Relaxed structures from a DFT study of interstitial Al at the Lomer edge dislocation in Si (Fd-3m)

They can include metastable forms and reference structures, such as a clean host or a free molecule. Learned potentials proposed many of the starting structures, and made any amorphous part.

The defect in the dipole's cell (AlSi560, charge +1), relaxed in r2SCAN:
561
Lattice="19.118 -19.3038 -1.9265 19.1181 19.3038 1.9234 0 0 15.3992" pbc="T T T"
Si 31.342 -6.081 -0.065
Si 29.399 -4.646 -0.132
Si 19.217 -17.242 -0.009
Si 21.225 -15.858 -0.008
Si 17.403 -15.834 -0.012
Si 15.89 -11.69 -0.003
Si 19.63 -11.735 -0.006
Si 23.468 -11.725 -0.013
Si 12.124 -11.57 0.001
Si 25.443 -10.361 -0.018
Si 14.048 -10.3 0
Si 17.777 -10.322 -0.003
Si 21.549 -10.337 -0.005
Si 8.277 -6.473 0.001
Si 12.11 -6.474 0
Si 15.815 -6.309 -0.001
Si 19.518 -6.188 -0.001
Si 23.392 -6.152 0.002
Si 27.361 -6.017 -0.007
Si 10.195 -5.232 0
Si 6.499 -5.018 -0.001
Si 13.892 -5.018 0
Si 17.567 -4.806 0.001
Si 21.38 -4.793 0.006
Si 25.28 -4.714 0.012
Si 33.397 -4.75 -0.029
Si 9.002 -1.236 -0.002
Si 11.38 -1.237 -0.001
Si 5.428 -0.754 -0.005
Si 14.954 -0.754 -0.002
Si 1.57 -0.7 -0.009
Si 18.815 -0.697 0.002
Si 22.683 -0.656 0.007
Si 35.95 -0.661 -0.019
Si 32.031 -0.56 -0.027
Si 26.595 -0.529 0.058
Si 29.958 -3.387 1.754
Si 18.877 -18.583 1.919
Si 17.589 -14.484 1.917
Si 21.403 -14.487 1.917
Si 19.534 -13.101 1.919
Si 23.398 -13.122 1.916
Si 15.82 -13.005 1.922
Si 10.192 -9.019 1.927
Si 14.045 -9.016 1.925
Si 17.776 -8.984 1.922
Si 21.547 -8.946 1.921
Si 25.439 -8.931 1.902
Si 29.323 -8.911 1.908
Si 8.265 -7.747 1.927
Si 12.124 -7.748 1.926
Si 15.888 -7.622 1.925
Si 19.618 -7.557 1.924
Si 23.462 -7.557 1.924
Si 27.365 -7.492 1.893
Si 10.192 -3.99 1.925
Si 6.601 -3.72 1.925
Si 13.784 -3.72 1.925
Si 17.341 -3.453 1.925
Si 21.129 -3.428 1.933
Si 33.713 -3.378 1.899
Si 8.512 -2.47 1.923
Si 11.873 -2.468 1.925
Si 5.017 -2.086 1.922
Si 15.37 -2.084 1.926
Si 19.141 -2.037 1.932
Si 22.945 -2.005 1.942
Si 31.896 -1.958 1.886
Si 35.715 -2.017 1.912
Si 7.944 1.909 1.92
Si 12.432 1.909 1.922
Si 3.952 2.034 1.919
Si 16.423 2.034 1.925
Si 20.274 2.067 1.93
Si 24.036 2.147 1.936
Si 34.548 2.106 1.906
Si 30.987 2.448 1.934
Si 27.615 2.462 1.942
Si 10.188 3.129 1.919
Si 6.051 3.359 1.918
Si 14.326 3.357 1.922
Si 18.269 3.448 1.927
Si 22.075 3.497 1.931
Si 25.696 3.715 1.938
Si 32.913 3.696 1.923
Si 29.308 3.976 1.93
Si 8.259 7.501 1.915
Si 12.13 7.497 1.914
Si 16.038 7.575 1.918
Si 19.871 7.574 1.927
Si 23.611 7.619 1.93
Si 27.379 7.736 1.929
Si 10.198 8.944 1.911
Si 14.065 8.938 1.908
Si 17.954 8.967 1.92
Si 21.726 8.985 1.927
Si 25.459 9.006 1.927
Si 29.314 9.005 1.926
Si 23.694 12.994 1.923
Si 16.151 13.125 1.903
Si 20.002 13.108 1.918
Si 18.146 14.5 1.914
Si 21.948 14.495 1.921
Si 24.976 -3.353 1.953
Si 26.618 -1.724 2.112
Si 28.732 -2.061 3.138
Si 29.39 -4.667 3.732
Si 19.217 -17.241 3.844
Si 21.225 -15.856 3.843
Si 17.398 -15.838 3.842
Si 15.891 -11.69 3.846
Si 19.63 -11.735 3.844
Si 23.471 -11.72 3.841
Si 25.447 -10.352 3.838
Si 17.777 -10.322 3.847
Si 21.549 -10.337 3.846
Si 31.348 -6.056 3.842
Si 27.361 -6.028 3.778
Si 33.405 -4.726 3.844
Si 9 -1.236 3.849
Si 5.428 -0.753 3.848
Si 1.573 -0.698 3.846
Si 35.952 -0.657 3.842
Si 32.048 -0.548 3.82
Si 7.553 0.561 3.846
Si 12.822 0.561 3.849
Si 3.622 0.682 3.845
Si 34.138 0.778 3.823
Si 30.487 1.173 3.834
Si 10.19 4.59 3.843
Si 6.174 4.756 3.843
Si 14.206 4.755 3.847
Si 33.013 5.003 3.846
Si 8.232 6.055 3.841
Si 12.15 6.053 3.842
Si 16.101 6.178 3.847
Si 31.233 6.46 3.849
Si 14.073 10.37 3.833
Si 17.964 10.354 3.846
Si 16.052 11.74 3.841
Si 19.891 11.746 3.847
Si 23.62 11.683 3.85
Si 12.158 11.825 3.827
Si 22.169 15.847 3.846
Si 18.4 15.86 3.842
Si 20.373 17.26 3.842
Si 12.125 -11.57 3.851
Si 10.196 -10.299 3.853
Si 14.048 -10.3 3.851
Si 8.276 -6.474 3.852
Si 12.109 -6.475 3.852
Si 15.812 -6.311 3.851
Si 19.513 -6.19 3.851
Si 23.383 -6.162 3.857
Si 10.194 -5.233 3.851
Si 6.499 -5.019 3.851
Si 13.89 -5.018 3.851
Si 17.562 -4.807 3.852
Si 21.373 -4.795 3.856
Si 25.265 -4.729 3.862
Si 11.376 -1.237 3.851
Si 14.943 -0.753 3.851
Si 18.791 -0.694 3.857
Si 22.634 -0.641 3.868
Si 16.748 0.685 3.854
Si 20.602 0.729 3.861
Si 24.335 0.92 3.928
Si 28.076 1.197 3.853
Si 18.094 4.818 3.852
Si 21.897 4.84 3.864
Si 25.6 5.015 3.862
Si 29.31 5.223 3.852
Si 19.957 6.214 3.856
Si 23.678 6.31 3.858
Si 27.391 6.463 3.855
Si 21.731 10.32 3.852
Si 25.459 10.29 3.852
Si 26.337 -0.357 3.974
Al 29.265 -2.915 5.625
Si 27.381 -7.446 5.744
Si 31.647 -1.853 5.744
Si 18.863 -18.585 5.767
Si 17.588 -14.485 5.767
Si 21.403 -14.486 5.767
Si 19.534 -13.101 5.769
Si 23.398 -13.121 5.767
Si 15.819 -13.006 5.769
Si 10.193 -9.02 5.779
Si 14.044 -9.018 5.776
Si 17.775 -8.986 5.774
Si 21.546 -8.949 5.773
Si 25.456 -8.908 5.757
Si 29.318 -8.9 5.755
Si 8.266 -7.748 5.778
Si 12.124 -7.749 5.778
Si 15.887 -7.623 5.777
Si 19.617 -7.559 5.776
Si 23.46 -7.561 5.777
Si 10.188 -3.989 5.775
Si 6.59 -3.718 5.776
Si 13.786 -3.719 5.776
Si 17.352 -3.451 5.776
Si 21.161 -3.423 5.779
Si 25.084 -3.307 5.778
Si 33.515 -3.31 5.76
Si 8.505 -2.469 5.775
Si 11.872 -2.469 5.776
Si 5 -2.087 5.772
Si 15.376 -2.085 5.776
Si 19.158 -2.037 5.781
Si 22.995 -2.008 5.779
Si 35.611 -2.014 5.763
Si 26.884 -1.786 5.8
Si 7.944 1.91 5.771
Si 12.431 1.91 5.774
Si 3.952 2.034 5.771
Si 16.419 2.036 5.779
Si 20.268 2.071 5.787
Si 34.542 2.099 5.76
Si 30.988 2.433 5.756
Si 27.613 2.46 5.776
Si 10.187 3.13 5.77
Si 6.05 3.359 5.769
Si 14.324 3.358 5.774
Si 18.264 3.45 5.781
Si 22.05 3.523 5.819
Si 25.694 3.717 5.79
Si 32.909 3.692 5.765
Si 29.311 3.968 5.77
Si 8.259 7.503 5.765
Si 12.129 7.5 5.766
Si 16.035 7.579 5.771
Si 19.869 7.576 5.782
Si 23.61 7.621 5.783
Si 27.379 7.737 5.779
Si 10.196 8.947 5.763
Si 14.062 8.944 5.766
Si 17.953 8.968 5.775
Si 21.725 8.986 5.779
Si 25.459 9.007 5.779
Si 23.695 12.993 5.777
Si 16.148 13.132 5.774
Si 20.002 13.109 5.775
Si 18.147 14.502 5.771
Si 21.949 14.494 5.773
Si 24 2.185 5.861
Si 29.282 -4.547 7.605
Si 19.213 -17.243 7.691
Si 21.223 -15.857 7.692
Si 17.399 -15.835 7.695
Si 15.889 -11.694 7.697
Si 19.63 -11.735 7.695
Si 23.473 -11.716 7.689
Si 12.124 -11.575 7.702
Si 10.198 -10.3 7.704
Si 14.047 -10.303 7.702
Si 17.776 -10.325 7.698
Si 21.548 -10.338 7.697
Si 25.45 -10.346 7.685
Si 8.273 -6.472 7.702
Si 12.108 -6.473 7.702
Si 15.813 -6.309 7.7
Si 19.515 -6.188 7.7
Si 23.386 -6.151 7.698
Si 27.348 -6.014 7.683
Si 31.256 -6.006 7.675
Si 10.192 -5.233 7.701
Si 6.493 -5.018 7.701
Si 13.89 -5.018 7.701
Si 17.565 -4.807 7.701
Si 21.378 -4.795 7.701
Si 25.274 -4.721 7.69
Si 33.339 -4.727 7.672
Si 8.999 -1.236 7.699
Si 11.378 -1.237 7.701
Si 5.421 -0.754 7.697
Si 14.953 -0.754 7.701
Si 1.559 -0.699 7.695
Si 18.815 -0.696 7.706
Si 22.684 -0.653 7.708
Si 35.927 -0.658 7.688
Si 26.563 -0.498 7.741
Si 32.016 -0.532 7.672
Si 7.549 0.559 7.696
Si 12.827 0.559 7.699
Si 3.615 0.68 7.695
Si 16.762 0.682 7.703
Si 20.634 0.721 7.707
Si 34.121 0.781 7.696
Si 28.106 1.225 7.702
Si 30.498 1.213 7.693
Si 10.189 4.591 7.694
Si 6.174 4.758 7.693
Si 14.205 4.756 7.698
Si 18.093 4.819 7.706
Si 21.886 4.855 7.739
Si 25.605 5.017 7.712
Si 33.013 5 7.69
Si 29.313 5.215 7.697
Si 8.231 6.057 7.691
Si 12.149 6.054 7.693
Si 16.1 6.179 7.699
Si 19.949 6.224 7.719
Si 23.679 6.31 7.71
Si 27.397 6.462 7.704
Si 31.233 6.457 7.698
Si 21.732 10.32 7.706
Si 25.461 10.288 7.705
Si 14.073 10.369 7.696
Si 17.964 10.353 7.702
Si 16.053 11.736 7.698
Si 19.891 11.743 7.701
Si 23.621 11.681 7.703
Si 12.158 11.822 7.697
Si 18.33 15.877 7.693
Si 22.14 15.851 7.697
Si 20.334 17.262 7.693
Si 24.468 0.815 7.752
Si 18.859 -18.587 9.614
Si 17.591 -14.482 9.618
Si 21.405 -14.485 9.615
Si 19.536 -13.1 9.62
Si 23.401 -13.119 9.615
Si 15.82 -13.007 9.624
Si 10.193 -9.018 9.628
Si 14.044 -9.017 9.625
Si 17.776 -8.985 9.622
Si 21.548 -8.944 9.621
Si 25.445 -8.92 9.616
Si 29.311 -8.901 9.606
Si 8.265 -7.747 9.627
Si 12.124 -7.748 9.627
Si 15.888 -7.623 9.625
Si 19.618 -7.557 9.624
Si 23.463 -7.555 9.621
Si 27.362 -7.467 9.6
Si 10.19 -3.987 9.625
Si 6.587 -3.716 9.625
Si 13.793 -3.717 9.625
Si 17.369 -3.45 9.625
Si 21.197 -3.424 9.627
Si 25.148 -3.331 9.622
Si 33.472 -3.337 9.601
Si 29.308 -3.115 9.561
Si 8.504 -2.469 9.624
Si 11.876 -2.469 9.625
Si 4.993 -2.088 9.621
Si 15.387 -2.086 9.625
Si 19.183 -2.041 9.629
Si 23.043 -2.008 9.629
Si 35.578 -2.014 9.609
Si 27.039 -1.88 9.633
Si 31.575 -1.891 9.585
Si 7.943 1.909 9.62
Si 12.435 1.908 9.623
Si 3.949 2.033 9.619
Si 16.43 2.033 9.627
Si 20.288 2.06 9.632
Si 34.541 2.105 9.617
Si 27.623 2.464 9.627
Si 30.995 2.456 9.616
Si 10.188 3.129 9.619
Si 6.049 3.359 9.618
Si 14.33 3.356 9.623
Si 18.279 3.442 9.627
Si 25.703 3.714 9.637
Si 32.917 3.705 9.619
Si 29.313 3.979 9.628
Si 8.259 7.506 9.615
Si 12.126 7.503 9.616
Si 16.036 7.576 9.625
Si 19.866 7.581 9.64
Si 23.614 7.619 9.635
Si 27.384 7.732 9.632
Si 14.063 8.941 9.619
Si 10.192 8.953 9.609
Si 17.95 8.97 9.63
Si 21.728 8.984 9.631
Si 25.464 9.004 9.63
Si 23.686 12.997 9.626
Si 16.113 13.15 9.614
Si 19.985 13.115 9.622
Si 18.121 14.505 9.616
Si 21.935 14.495 9.621
Si 24.066 2.123 9.67
Si 22.094 3.483 9.653
Si 19.217 -17.243 11.537
Si 21.225 -15.857 11.538
Si 17.4 -15.839 11.538
Si 15.89 -11.691 11.547
Si 19.632 -11.732 11.544
Si 23.47 -11.721 11.543
Si 25.446 -10.353 11.54
Si 17.777 -10.323 11.547
Si 21.551 -10.335 11.545
Si 15.816 -6.308 11.549
Si 19.521 -6.187 11.549
Si 23.391 -6.154 11.549
Si 27.352 -6.016 11.526
Si 31.281 -6.025 11.522
Si 10.193 -5.232 11.55
Si 6.494 -5.018 11.55
Si 13.893 -5.018 11.55
Si 25.283 -4.726 11.548
Si 33.347 -4.733 11.527
Si 29.315 -4.548 11.498
Si 9.001 -1.235 11.548
Si 11.38 -1.236 11.549
Si 5.42 -0.755 11.545
Si 14.96 -0.755 11.549
Si 1.555 -0.701 11.542
Si 35.92 -0.664 11.533
Si 31.974 -0.555 11.52
Si 7.549 0.559 11.545
Si 12.831 0.558 11.548
Si 3.613 0.68 11.543
Si 34.106 0.765 11.533
Si 30.504 1.227 11.548
Si 10.19 4.59 11.542
Si 6.175 4.757 11.542
Si 14.207 4.753 11.546
Si 33.013 5.001 11.549
Si 8.232 6.056 11.54
Si 12.149 6.053 11.54
Si 16.109 6.168 11.543
Si 14.058 10.382 11.537
Si 17.953 10.362 11.547
Si 16.039 11.747 11.538
Si 19.884 11.747 11.547
Si 23.617 11.683 11.55
Si 12.137 11.842 11.519
Si 18.304 15.875 11.54
Si 22.129 15.852 11.546
Si 20.318 17.26 11.541
Si 12.125 -11.57 11.552
Si 10.196 -10.299 11.553
Si 14.048 -10.301 11.551
Si 8.274 -6.471 11.551
Si 12.11 -6.473 11.551
Si 17.57 -4.807 11.55
Si 21.386 -4.795 11.552
Si 18.828 -0.699 11.553
Si 22.705 -0.66 11.556
Si 26.652 -0.551 11.581
Si 16.77 0.679 11.552
Si 20.648 0.718 11.556
Si 24.518 0.773 11.579
Si 28.12 1.232 11.556
Si 18.103 4.81 11.55
Si 21.906 4.832 11.57
Si 25.61 5.009 11.564
Si 29.315 5.212 11.561
Si 19.964 6.208 11.558
Si 23.686 6.303 11.56
Si 27.399 6.458 11.559
Si 31.233 6.456 11.553
Si 21.728 10.323 11.552
Si 25.459 10.291 11.552
Si 29.329 -3.107 13.43
Si 31.594 -1.898 13.448
Si 14.069 8.93 13.45
Si 18.876 -18.583 13.462
Si 17.59 -14.483 13.463
Si 21.401 -14.489 13.465
Si 19.535 -13.101 13.466
Si 23.395 -13.127 13.464
Si 15.82 -13.006 13.472
Si 10.193 -9.019 13.477
Si 14.046 -9.015 13.474
Si 17.777 -8.984 13.471
Si 21.55 -8.944 13.471
Si 25.452 -8.915 13.463
Si 29.32 -8.91 13.457
Si 8.266 -7.747 13.476
Si 12.125 -7.748 13.476
Si 15.889 -7.622 13.474
Si 19.62 -7.557 13.473
Si 23.466 -7.554 13.474
Si 27.38 -7.457 13.458
Si 10.191 -3.987 13.474
Si 6.589 -3.716 13.474
Si 13.794 -3.717 13.474
Si 17.37 -3.45 13.474
Si 21.198 -3.425 13.478
Si 25.151 -3.332 13.48
Si 33.492 -3.343 13.453
Si 8.506 -2.469 13.473
Si 11.877 -2.469 13.474
Si 4.996 -2.087 13.471
Si 15.388 -2.086 13.475
Si 19.184 -2.04 13.479
Si 23.044 -2.008 13.484
Si 35.591 -2.014 13.459
Si 27.048 -1.889 13.525
Si 7.944 1.909 13.468
Si 12.436 1.908 13.471
Si 3.952 2.033 13.467
Si 16.431 2.032 13.474
Si 20.288 2.059 13.479
Si 24.078 2.107 13.496
Si 34.542 2.097 13.456
Si 27.625 2.446 13.494
Si 31 2.436 13.49
Si 10.189 3.128 13.467
Si 6.051 3.359 13.466
Si 14.331 3.356 13.471
Si 18.28 3.442 13.477
Si 22.102 3.472 13.488
Si 25.709 3.706 13.49
Si 32.917 3.697 13.476
Si 29.317 3.963 13.488
Si 8.258 7.503 13.464
Si 12.128 7.499 13.463
Si 16.041 7.57 13.462
Si 19.87 7.576 13.476
Si 23.614 7.619 13.48
Si 27.381 7.737 13.479
Si 10.193 8.949 13.457
Si 17.954 8.965 13.467
Si 21.727 8.984 13.475
Si 25.461 9.007 13.477
Si 23.687 12.997 13.474
Si 16.12 13.144 13.462
Si 19.986 13.115 13.47
Si 18.122 14.504 13.465
Si 21.936 14.495 13.47
Si 7.553 0.56 15.394
Si 12.828 0.559 15.397
Si 3.621 0.681 15.392
Si 16.763 0.681 15.401
Si 20.633 0.722 15.407
Si 24.487 0.791 15.425
Si 34.135 0.771 15.38
Si 28.116 1.214 15.427
Si 30.507 1.191 15.421
Si 10.191 4.589 15.391
Si 6.174 4.756 15.392
Si 14.207 4.754 15.394
Si 18.097 4.815 15.399
Si 21.9 4.837 15.403
Si 25.605 5.012 15.41
Si 33.012 5.002 15.399
Si 29.31 5.219 15.404
Si 8.232 6.055 15.389
Si 12.15 6.052 15.389
Si 16.104 6.175 15.392
Si 19.959 6.212 15.4
Si 23.681 6.306 15.406
Si 27.393 6.462 15.404
Si 31.232 6.458 15.4
Si 17.967 10.35 15.39
Si 21.733 10.319 15.399
Si 25.46 10.29 15.401
Si 14.084 10.353 15.368
Si 16.056 11.731 15.379
Si 19.892 11.743 15.393
Si 23.62 11.682 15.398
Si 12.171 11.796 15.351
Si 18.314 15.873 15.389
Si 22.134 15.851 15.394
Si 20.324 17.261 15.391
